Relaxed structures: Pnma CoB(001) on P4/nmm WO3(001)

5 cells of CoB(001) on 3 of WO3(001), with [100] along [100]; the film is strained by +4.6% and +3.9% in the plane and −2.5% along its normal. The learned potential PET-MAD placed the film on the substrate, for up to three pairs of terminations. DFT then relaxed up to 6 Å on each side of the interface, with the rest of the substrate held and the rest of the film rigid, and the same atoms of each slab alone.

The interface (60 B, 60 Co, 108 O and 36 W atoms), relaxed in r2SCAN+rVV10:
264
Lattice="5.3025 0 0 0 15.9074 0 0 0 48" pbc="T T F"
O 0 2.65 6.76
O 0 7.953 6.76
O 0 13.255 6.76
W 0.006 2.653 8.445
W 0.006 7.956 8.445
W 0.006 13.258 8.445
O 1.351 1.299 8.72
O 3.949 1.298 8.722
O 1.346 4.006 8.71
O 3.942 3.998 8.71
O 1.351 6.601 8.72
O 3.949 6.601 8.722
O 1.346 9.309 8.71
O 3.942 9.301 8.71
O 1.351 11.904 8.72
O 3.949 11.903 8.722
O 1.346 14.611 8.71
O 3.942 14.603 8.71
W 2.656 0.001 9.136
W 2.656 5.304 9.136
W 2.656 10.606 9.136
O 5.3 2.655 10.768
O 5.3 7.958 10.768
O 5.3 13.26 10.768
O 2.653 5.3 10.854
O 2.653 10.602 10.854
O 2.653 15.905 10.854
W 0 2.651 12.523
W 0 7.954 12.523
W 0 13.256 12.523
O 1.326 1.326 12.779
O 3.977 1.326 12.779
O 1.326 3.977 12.779
O 3.977 3.977 12.779
O 1.326 6.628 12.779
O 3.977 6.628 12.779
O 1.326 9.279 12.779
O 3.977 9.279 12.779
O 1.326 11.931 12.779
O 3.977 11.931 12.779
O 1.326 14.582 12.779
O 3.977 14.582 12.779
W 2.651 0 13.036
W 2.651 5.303 13.036
W 2.651 10.605 13.036
O 0 2.651 14.69
O 0 7.954 14.69
O 0 13.256 14.69
O 2.651 0 14.789
O 2.651 5.303 14.789
O 2.651 10.605 14.789
W 0 2.651 16.443
W 0 7.954 16.443
W 0 13.256 16.443
O 1.326 1.326 16.7
O 3.977 1.326 16.7
O 1.326 3.977 16.7
O 3.977 3.977 16.7
O 1.326 6.628 16.7
O 3.977 6.628 16.7
O 1.326 9.279 16.7
O 3.977 9.279 16.7
O 1.326 11.931 16.7
O 3.977 11.931 16.7
O 1.326 14.582 16.7
O 3.977 14.582 16.7
W 2.651 0 16.956
W 2.651 5.303 16.956
W 2.651 10.605 16.956
O 0 2.651 18.61
O 0 7.954 18.61
O 0 13.256 18.61
O 2.651 0 18.709
O 2.651 5.303 18.709
O 2.651 10.605 18.709
W 0 2.651 20.363
W 0 7.954 20.363
W 0 13.256 20.363
O 1.326 1.326 20.62
O 3.977 1.326 20.62
O 1.326 3.977 20.62
O 3.977 3.977 20.62
O 1.326 6.628 20.62
O 3.977 6.628 20.62
O 1.326 9.279 20.62
O 3.977 9.279 20.62
O 1.326 11.931 20.62
O 3.977 11.931 20.62
O 1.326 14.582 20.62
O 3.977 14.582 20.62
W 2.651 0 20.877
W 2.651 5.303 20.877
W 2.651 10.605 20.877
O 0 2.651 22.531
O 0 7.954 22.531
O 0 13.256 22.531
O 2.651 0 22.63
O 2.651 5.303 22.63
O 2.651 10.605 22.63
W 0 2.651 24.284
W 0 7.954 24.284
W 0 13.256 24.284
O 1.326 1.326 24.54
O 3.977 1.326 24.54
O 1.326 3.977 24.54
O 3.977 3.977 24.54
O 1.326 6.628 24.54
O 3.977 6.628 24.54
O 1.326 9.279 24.54
O 3.977 9.279 24.54
O 1.326 11.931 24.54
O 3.977 11.931 24.54
O 1.326 14.582 24.54
O 3.977 14.582 24.54
W 2.671 0 24.673
W 2.647 5.308 24.722
W 2.648 10.599 24.724
O 0.129 7.972 26.397
O 5.154 2.55 26.511
O 2.588 5.28 26.534
O 2.599 10.622 26.54
O 5.129 13.335 26.5
O 2.9 0.01 26.622
W 5.249 7.944 28.113
W 5.231 2.682 28.241
W 5.238 13.228 28.23
O 1.337 14.593 28.239
O 1.435 1.432 28.3
O 4.054 6.544 28.278
O 3.866 9.159 28.31
O 3.807 3.839 28.432
O 3.948 11.927 28.438
W 2.589 0.009 28.454
O 1.138 4.052 28.549
W 2.592 5.341 28.497
O 1.36 6.726 28.544
W 2.577 10.555 28.503
O 1.182 9.341 28.559
O 1.278 11.995 28.553
O 4.081 1.294 29.066
O 4.004 14.538 29.063
O 2.93 5.463 30.301
O 2.918 10.438 30.306
O 1.754 15.883 30.268
Co 4.51 1.664 31.017
Co 4.493 14.213 31.018
B 0.578 15.893 31
B 0.47 3.168 31.233
Co 4.358 11.225 31.25
B 0.465 12.719 31.237
Co 4.364 4.669 31.251
B 0.395 6.359 31.324
Co 4.529 7.944 31.257
B 0.391 9.529 31.325
B 1.1 7.945 31.735
Co 2.336 6.314 31.922
Co 2.332 9.576 31.922
B 0.888 4.734 31.954
B 0.881 11.151 31.957
Co 2.481 0.024 32.061
B 0.874 1.64 32.067
Co 2.323 3.149 32.062
Co 2.316 12.737 32.063
B 0.858 14.242 32.071
B 3.516 1.547 32.907
B 3.462 7.945 32.948
B 3.504 14.35 32.898
Co 5.098 15.894 32.91
B 3.459 4.71 33.028
B 3.457 11.18 33.03
Co 4.872 3.126 33.051
Co 4.823 6.31 33.09
Co 4.821 9.582 33.09
Co 4.866 12.763 33.055
Co 1.587 7.945 33.828
Co 1.616 1.587 33.924
B 3.048 3.141 33.94
Co 1.562 4.78 33.887
B 2.998 6.353 33.9
B 2.997 9.539 33.9
Co 1.56 11.112 33.888
B 3.042 12.752 33.938
Co 1.615 14.31 33.917
B 3.182 15.902 33.905
Co 4.217 1.556 34.861
B 0.439 3.155 34.87
Co 4.228 4.738 34.899
B 0.431 6.354 34.867
Co 4.226 7.946 34.872
B 0.43 9.534 34.867
Co 4.228 11.155 34.9
B 0.438 12.733 34.87
Co 4.215 14.336 34.86
B 0.456 15.897 34.85
B 0.764 1.58 35.792
Co 2.296 3.176 35.786
B 0.764 4.761 35.792
Co 2.296 6.358 35.786
B 0.764 7.943 35.792
Co 2.296 9.539 35.786
B 0.764 11.124 35.792
Co 2.296 12.721 35.786
B 0.764 14.306 35.792
Co 2.296 15.902 35.786
B 3.416 1.579 36.745
Co 4.947 3.176 36.75
B 3.416 4.761 36.745
Co 4.947 6.357 36.75
B 3.416 7.942 36.745
Co 4.947 9.539 36.75
B 3.416 11.124 36.745
Co 4.947 12.72 36.75
B 3.416 14.305 36.745
Co 4.947 15.902 36.75
Co 1.562 1.583 37.634
Co 1.562 4.764 37.634
Co 1.562 7.946 37.634
Co 1.562 11.127 37.634
Co 1.562 14.309 37.634
B 3.082 3.171 37.666
B 3.082 6.353 37.666
B 3.082 9.534 37.666
B 3.082 12.716 37.666
B 3.082 15.898 37.666
Co 4.237 1.581 38.643
B 0.378 3.175 38.611
Co 4.237 4.763 38.643
B 0.378 6.356 38.611
Co 4.237 7.944 38.643
B 0.378 9.538 38.611
Co 4.237 11.126 38.643
B 0.378 12.719 38.611
Co 4.237 14.307 38.643
B 0.378 15.901 38.611
Co 2.205 3.173 39.45
Co 2.205 6.355 39.45
Co 2.205 9.536 39.45
Co 2.205 12.718 39.45
Co 2.205 15.899 39.45
B 0.822 1.583 39.563
B 0.822 4.765 39.563
B 0.822 7.946 39.563
B 0.822 11.127 39.563
B 0.822 14.309 39.563
Co 5.003 3.171 40.504
Co 5.003 6.353 40.504
Co 5.003 9.534 40.504
Co 5.003 12.716 40.504
Co 5.003 15.897 40.504
B 3.715 1.581 40.771
B 3.715 4.763 40.771
B 3.715 7.944 40.771
B 3.715 11.126 40.771
B 3.715 14.307 40.771
B 3.094 3.174 41.249
B 3.094 6.355 41.249
B 3.094 9.537 41.249
B 3.094 12.718 41.249
B 3.094 15.9 41.249
Co 1.835 1.581 41.28
Co 1.835 4.763 41.28
Co 1.835 7.945 41.28
Co 1.835 11.126 41.28
Co 1.835 14.308 41.28

The strained slab of Pnma CoB(001) alone (60 B and 60 Co atoms), relaxed in r2SCAN+rVV10:
120
Lattice="5.3025 0 0 0 15.9074 0 0 0 23.04" pbc="T T F"
Co 4.619 1.587 6.524
Co 4.619 4.768 6.524
Co 4.619 7.95 6.524
Co 4.619 11.131 6.524
Co 4.619 14.313 6.524
B 0.6 3.177 6.567
B 0.6 6.359 6.567
B 0.6 9.54 6.567
B 0.6 12.722 6.567
B 0.6 15.903 6.567
B 1.221 1.587 6.983
B 1.221 4.768 6.983
B 1.221 7.95 6.983
B 1.221 11.131 6.983
B 1.221 14.313 6.983
Co 2.509 3.178 7.252
Co 2.509 6.359 7.252
Co 2.509 9.541 7.252
Co 2.509 12.722 7.252
Co 2.509 15.904 7.252
B 3.554 1.587 8.227
B 3.554 4.768 8.227
B 3.554 7.95 8.227
B 3.554 11.131 8.227
B 3.554 14.313 8.227
Co 4.887 3.178 8.333
Co 4.887 6.359 8.333
Co 4.887 9.54 8.333
Co 4.887 12.722 8.333
Co 4.887 15.903 8.333
Co 1.64 1.587 9.117
Co 1.64 4.769 9.117
Co 1.64 7.95 9.117
Co 1.64 11.132 9.117
Co 1.64 14.313 9.117
B 3.071 3.178 9.185
B 3.071 6.359 9.185
B 3.071 9.541 9.185
B 3.071 12.722 9.185
B 3.071 15.904 9.185
Co 4.269 1.587 10.147
B 0.484 3.176 10.117
Co 4.269 4.769 10.147
B 0.484 6.357 10.117
Co 4.269 7.95 10.147
B 0.484 9.539 10.117
Co 4.269 11.132 10.147
B 0.484 12.72 10.117
Co 4.269 14.313 10.147
B 0.484 15.902 10.117
B 0.808 1.583 11.046
Co 2.341 3.18 11.04
B 0.808 4.765 11.046
Co 2.341 6.361 11.04
B 0.808 7.946 11.046
Co 2.341 9.543 11.04
B 0.808 11.128 11.046
Co 2.341 12.724 11.04
B 0.808 14.309 11.046
Co 2.341 15.906 11.04
B 3.461 1.583 11.999
Co 4.991 3.179 12.003
B 3.461 4.764 11.999
Co 4.991 6.361 12.003
B 3.461 7.946 11.999
Co 4.991 9.542 12.003
B 3.461 11.127 11.999
Co 4.991 12.724 12.003
B 3.461 14.309 11.999
Co 4.991 15.905 12.003
Co 1.606 1.586 12.888
B 3.126 3.175 12.92
Co 1.606 4.768 12.888
B 3.126 6.356 12.92
Co 1.606 7.949 12.888
B 3.126 9.538 12.92
Co 1.606 11.131 12.888
B 3.126 12.72 12.92
Co 1.606 14.312 12.888
B 3.126 15.901 12.92
Co 4.281 1.585 13.897
B 0.422 3.178 13.865
Co 4.281 4.767 13.897
B 0.422 6.36 13.865
Co 4.281 7.948 13.897
B 0.422 9.541 13.865
Co 4.281 11.129 13.897
B 0.422 12.723 13.865
Co 4.281 14.311 13.897
B 0.422 15.904 13.865
Co 2.25 3.177 14.703
Co 2.25 6.358 14.703
Co 2.25 9.54 14.703
Co 2.25 12.721 14.703
Co 2.25 15.903 14.703
B 0.866 1.587 14.816
B 0.866 4.768 14.816
B 0.866 7.95 14.816
B 0.866 11.131 14.816
B 0.866 14.313 14.816
Co 5.048 3.175 15.758
Co 5.048 6.356 15.758
Co 5.048 9.538 15.758
Co 5.048 12.719 15.758
Co 5.048 15.901 15.758
B 3.76 1.585 16.025
B 3.76 4.766 16.025
B 3.76 7.948 16.025
B 3.76 11.129 16.025
B 3.76 14.311 16.025
Co 1.88 1.585 16.534
B 3.138 3.178 16.503
Co 1.88 4.767 16.534
B 3.138 6.359 16.503
Co 1.88 7.948 16.534
B 3.138 9.54 16.503
Co 1.88 11.13 16.534
B 3.138 12.722 16.503
Co 1.88 14.311 16.534
B 3.138 15.903 16.503

The interface (60 B, 60 Co, 108 O and 36 W atoms), relaxed in r2SCAN+rVV10:
264
Lattice="5.3025 0 0 0 15.9074 0 0 0 50.4" pbc="T T F"
O 0 2.65 7.597
O 0 7.953 7.597
O 0 13.255 7.597
W 0.006 2.653 9.282
W 0.006 7.956 9.282
W 0.006 13.258 9.282
O 1.346 4.006 9.547
O 3.942 3.998 9.547
O 1.346 9.309 9.547
O 3.942 9.301 9.547
O 1.346 14.611 9.547
O 3.942 14.603 9.547
O 1.351 1.299 9.557
O 3.949 1.298 9.559
O 1.351 6.601 9.557
O 3.949 6.601 9.559
O 1.351 11.904 9.557
O 3.949 11.903 9.559
W 2.656 0.001 9.973
W 2.656 5.304 9.973
W 2.656 10.606 9.973
O 5.3 2.655 11.605
O 5.3 7.958 11.605
O 5.3 13.26 11.605
O 2.653 5.3 11.691
O 2.653 10.602 11.691
O 2.653 15.905 11.691
W 0 2.651 13.359
W 0 7.954 13.359
W 0 13.256 13.359
O 1.326 1.326 13.616
O 3.977 1.326 13.616
O 1.326 3.977 13.616
O 3.977 3.977 13.616
O 1.326 6.628 13.616
O 3.977 6.628 13.616
O 1.326 9.279 13.616
O 3.977 9.279 13.616
O 1.326 11.931 13.616
O 3.977 11.931 13.616
O 1.326 14.582 13.616
O 3.977 14.582 13.616
W 2.651 0 13.873
W 2.651 5.303 13.873
W 2.651 10.605 13.873
O 0 2.651 15.527
O 0 7.954 15.527
O 0 13.256 15.527
O 2.651 0 15.626
O 2.651 5.303 15.626
O 2.651 10.605 15.626
W 0 2.651 17.28
W 0 7.954 17.28
W 0 13.256 17.28
O 1.326 1.326 17.536
O 3.977 1.326 17.536
O 1.326 3.977 17.536
O 3.977 3.977 17.536
O 1.326 6.628 17.536
O 3.977 6.628 17.536
O 1.326 9.279 17.536
O 3.977 9.279 17.536
O 1.326 11.931 17.536
O 3.977 11.931 17.536
O 1.326 14.582 17.536
O 3.977 14.582 17.536
W 2.651 0 17.793
W 2.651 5.303 17.793
W 2.651 10.605 17.793
O 0 2.651 19.447
O 0 7.954 19.447
O 0 13.256 19.447
O 2.651 0 19.546
O 2.651 5.303 19.546
O 2.651 10.605 19.546
W 0 2.651 21.2
W 0 7.954 21.2
W 0 13.256 21.2
O 1.326 1.326 21.457
O 3.977 1.326 21.457
O 1.326 3.977 21.457
O 3.977 3.977 21.457
O 1.326 6.628 21.457
O 3.977 6.628 21.457
O 1.326 9.279 21.457
O 3.977 9.279 21.457
O 1.326 11.931 21.457
O 3.977 11.931 21.457
O 1.326 14.582 21.457
O 3.977 14.582 21.457
W 2.651 0 21.713
W 2.651 5.303 21.713
W 2.651 10.605 21.713
O 0 2.651 23.367
O 0 7.954 23.367
O 0 13.256 23.367
O 2.651 0 23.466
O 2.651 5.303 23.466
O 2.651 10.605 23.466
W 0 2.651 25.12
W 0 7.954 25.12
W 0 13.256 25.12
O 1.326 1.326 25.377
O 3.977 1.326 25.377
O 1.326 3.977 25.377
O 3.977 3.977 25.377
O 1.326 6.628 25.377
O 3.977 6.628 25.377
O 1.326 9.279 25.377
O 3.977 9.279 25.377
O 1.326 11.931 25.377
O 3.977 11.931 25.377
O 1.326 14.582 25.377
O 3.977 14.582 25.377
W 2.652 5.308 25.549
W 2.643 10.606 25.58
W 2.652 15.901 25.558
O 0.069 7.856 27.242
O 5.267 2.67 27.328
O 0.061 13.334 27.271
O 2.675 5.29 27.446
O 2.553 10.623 27.368
O 2.677 15.901 27.446
W 5.286 2.653 29.05
W 5.273 7.956 28.956
W 5.276 13.23 28.987
O 3.905 9.184 29.094
O 3.973 11.946 29.151
O 1.324 1.362 29.398
O 1.285 3.981 29.449
W 2.635 5.32 29.354
O 1.356 6.668 29.351
W 2.605 10.581 29.388
O 1.318 14.58 29.396
W 2.634 15.886 29.364
O 4.014 1.326 29.473
O 3.97 3.941 29.491
O 4.05 6.612 29.47
O 1.203 9.265 29.457
O 1.272 11.971 29.477
O 4.009 14.549 29.482
O 2.993 10.545 31.081
O 2.564 5.478 31.338
O 2.566 15.857 31.342
B 2.035 5.882 32.537
B 2.04 15.512 32.563
Co 3.331 1.377 32.741
Co 3.325 4.143 32.745
Co 3.612 7.543 32.77
Co 3.351 11.019 32.762
Co 3.422 13.759 32.781
B 1.828 2.764 32.891
B 1.901 12.399 32.885
B 1.385 9.104 33.09
B 4.711 2.767 33.474
B 4.641 5.925 33.546
Co 0.948 7.327 33.511
B 4.813 9.109 33.461
B 4.698 12.355 33.521
Co 0.93 14.021 33.529
Co 0.89 1.114 33.582
Co 0.879 4.419 33.589
Co 0.878 10.835 33.64
B 4.679 15.51 33.564
B 4.324 1.206 34.455
B 4.314 4.33 34.462
Co 2.819 5.919 34.482
B 4.375 7.536 34.516
Co 2.84 9.156 34.471
B 4.323 10.754 34.484
B 4.362 13.93 34.497
Co 2.853 15.521 34.453
Co 2.805 2.761 34.623
Co 2.816 12.35 34.648
B 1.645 1.174 35.448
Co 0.102 2.772 35.44
B 1.649 4.37 35.447
B 1.677 7.5 35.429
Co 0.185 9.114 35.416
B 1.647 13.941 35.444
Co 0.112 5.941 35.468
B 1.68 10.75 35.474
Co 0.107 12.373 35.462
Co 0.14 15.51 35.469
Co 3.508 1.162 36.384
B 1.954 2.775 36.409
Co 3.507 4.372 36.39
B 1.99 5.949 36.372
Co 3.528 7.554 36.365
B 2.023 9.129 36.365
Co 3.533 10.705 36.388
B 1.954 12.344 36.42
Co 3.506 13.951 36.392
B 2.003 15.509 36.365
Co 0.866 1.193 37.332
B 4.638 2.778 37.327
Co 0.866 4.374 37.332
B 4.638 5.959 37.327
Co 0.866 7.556 37.332
B 4.638 9.141 37.327
Co 0.866 10.737 37.332
B 4.638 12.322 37.327
Co 0.866 13.918 37.332
B 4.638 15.504 37.327
B 4.303 1.187 38.264
Co 2.773 2.771 38.258
B 4.303 4.368 38.264
Co 2.773 5.953 38.258
B 4.303 7.55 38.264
Co 2.773 9.134 38.258
B 4.303 10.731 38.264
Co 2.773 12.316 38.258
B 4.303 13.913 38.264
Co 2.773 15.497 38.258
B 1.654 1.186 39.197
Co 0.109 2.777 39.212
B 1.654 4.367 39.197
Co 0.109 5.959 39.212
B 1.654 7.549 39.197
Co 0.109 9.14 39.212
B 1.654 10.73 39.197
Co 0.109 12.322 39.212
B 1.654 13.912 39.197
Co 0.109 15.503 39.212
Co 3.515 1.185 40.132
B 1.986 2.776 40.136
Co 3.515 4.367 40.132
B 1.986 5.957 40.136
Co 3.515 7.548 40.132
B 1.986 9.139 40.136
Co 3.515 10.73 40.132
B 1.986 12.32 40.136
Co 3.515 13.911 40.132
B 1.986 15.502 40.136
Co 0.831 1.184 41.018
Co 0.831 4.365 41.018
Co 0.831 7.547 41.018
Co 0.831 10.728 41.018
Co 0.831 13.91 41.018
B 4.606 2.777 41.128
B 4.606 5.958 41.128
B 4.606 9.14 41.128
B 4.606 12.321 41.128
B 4.606 15.503 41.128
B 4.293 1.185 42.054
Co 2.746 2.78 42.063
B 4.293 4.367 42.054
Co 2.746 5.961 42.063
B 4.293 7.548 42.054
Co 2.746 9.142 42.063
B 4.293 10.73 42.054
Co 2.746 12.324 42.063
B 4.293 13.911 42.054
Co 2.746 15.505 42.063
B 1.686 1.185 42.763
Co 0.324 2.772 42.82
B 1.686 4.366 42.763
Co 0.324 5.953 42.82
B 1.686 7.548 42.763
Co 0.324 9.135 42.82
B 1.686 10.729 42.763
Co 0.324 12.316 42.82
B 1.686 13.911 42.763
Co 0.324 15.498 42.82

The strained slab of Pnma CoB(001) alone (60 B and 60 Co atoms), relaxed in r2SCAN+rVV10:
120
Lattice="5.3025 0 0 0 15.9074 0 0 0 24" pbc="T T F"
Co 3.396 1.183 6.991
Co 3.388 4.327 6.987
B 2.055 5.894 7.012
Co 3.49 7.32 6.967
Co 3.493 10.954 6.967
B 2.055 12.38 7.012
Co 3.389 13.945 6.987
B 1.938 2.772 7.07
B 1.944 15.502 7.068
B 1.415 9.137 7.274
B 4.713 2.762 7.724
Co 0.964 4.381 7.748
B 4.674 5.9 7.727
B 4.829 9.137 7.663
B 4.675 12.374 7.726
Co 0.965 13.895 7.748
B 4.711 15.512 7.725
Co 0.965 1.182 7.756
Co 0.94 7.389 7.775
Co 0.941 10.885 7.774
Co 2.905 9.136 8.63
B 4.391 1.184 8.69
B 4.383 4.334 8.698
B 4.373 7.531 8.69
B 4.375 10.743 8.691
B 4.384 13.94 8.698
Co 2.847 2.76 8.795
Co 2.831 5.921 8.823
Co 2.832 12.352 8.823
Co 2.848 15.513 8.796
Co 0.162 2.774 9.648
Co 0.227 9.139 9.621
Co 0.161 15.503 9.649
B 1.69 1.183 9.67
B 1.685 4.362 9.669
Co 0.122 5.93 9.668
B 1.701 7.517 9.662
B 1.701 10.758 9.662
Co 0.123 12.348 9.667
B 1.685 13.913 9.669
Co 3.561 1.181 10.61
B 2.01 2.772 10.617
Co 3.553 4.345 10.618
B 1.989 5.942 10.625
Co 3.562 7.574 10.584
B 2.068 9.137 10.559
Co 3.563 10.696 10.583
B 1.989 12.333 10.625
Co 3.553 13.924 10.618
B 2.01 15.503 10.617
Co 0.899 1.188 11.546
B 4.671 2.773 11.541
Co 0.899 4.37 11.546
B 4.671 5.955 11.541
Co 0.899 7.551 11.546
B 4.671 9.136 11.541
Co 0.899 10.733 11.546
B 4.671 12.318 11.541
Co 0.899 13.914 11.546
B 4.671 15.499 11.541
B 4.336 1.183 12.478
Co 2.806 2.767 12.471
B 4.336 4.364 12.478
Co 2.806 5.949 12.471
B 4.336 7.546 12.478
Co 2.806 9.13 12.471
B 4.336 10.727 12.478
Co 2.806 12.312 12.471
B 4.336 13.909 12.478
Co 2.806 15.493 12.471
B 1.687 1.182 13.41
Co 0.142 2.773 13.426
B 1.687 4.363 13.41
Co 0.142 5.954 13.426
B 1.687 7.545 13.41
Co 0.142 9.136 13.426
B 1.687 10.726 13.41
Co 0.142 12.317 13.426
B 1.687 13.908 13.41
Co 0.142 15.499 13.426
Co 3.548 1.181 14.345
B 2.019 2.771 14.35
Co 3.548 4.362 14.345
B 2.019 5.953 14.35
Co 3.548 7.544 14.345
B 2.019 9.134 14.35
Co 3.548 10.725 14.345
B 2.019 12.316 14.35
Co 3.548 13.907 14.345
B 2.019 15.497 14.35
Co 0.864 1.18 15.232
Co 0.864 4.361 15.232
Co 0.864 7.543 15.232
Co 0.864 10.724 15.232
Co 0.864 13.905 15.232
B 4.639 2.773 15.341
B 4.639 5.954 15.341
B 4.639 9.136 15.341
B 4.639 12.317 15.341
B 4.639 15.498 15.341
B 4.326 1.181 16.267
Co 2.779 2.775 16.277
B 4.326 4.362 16.267
Co 2.779 5.957 16.277
B 4.326 7.544 16.267
Co 2.779 9.138 16.277
B 4.326 10.725 16.267
Co 2.779 12.32 16.277
B 4.326 13.907 16.267
Co 2.779 15.501 16.277
B 1.719 1.181 16.976
Co 0.357 2.768 17.034
B 1.719 4.362 16.976
Co 0.357 5.949 17.034
B 1.719 7.544 16.976
Co 0.357 9.13 17.034
B 1.719 10.725 16.976
Co 0.357 12.312 17.034
B 1.719 13.907 16.976
Co 0.357 15.493 17.034
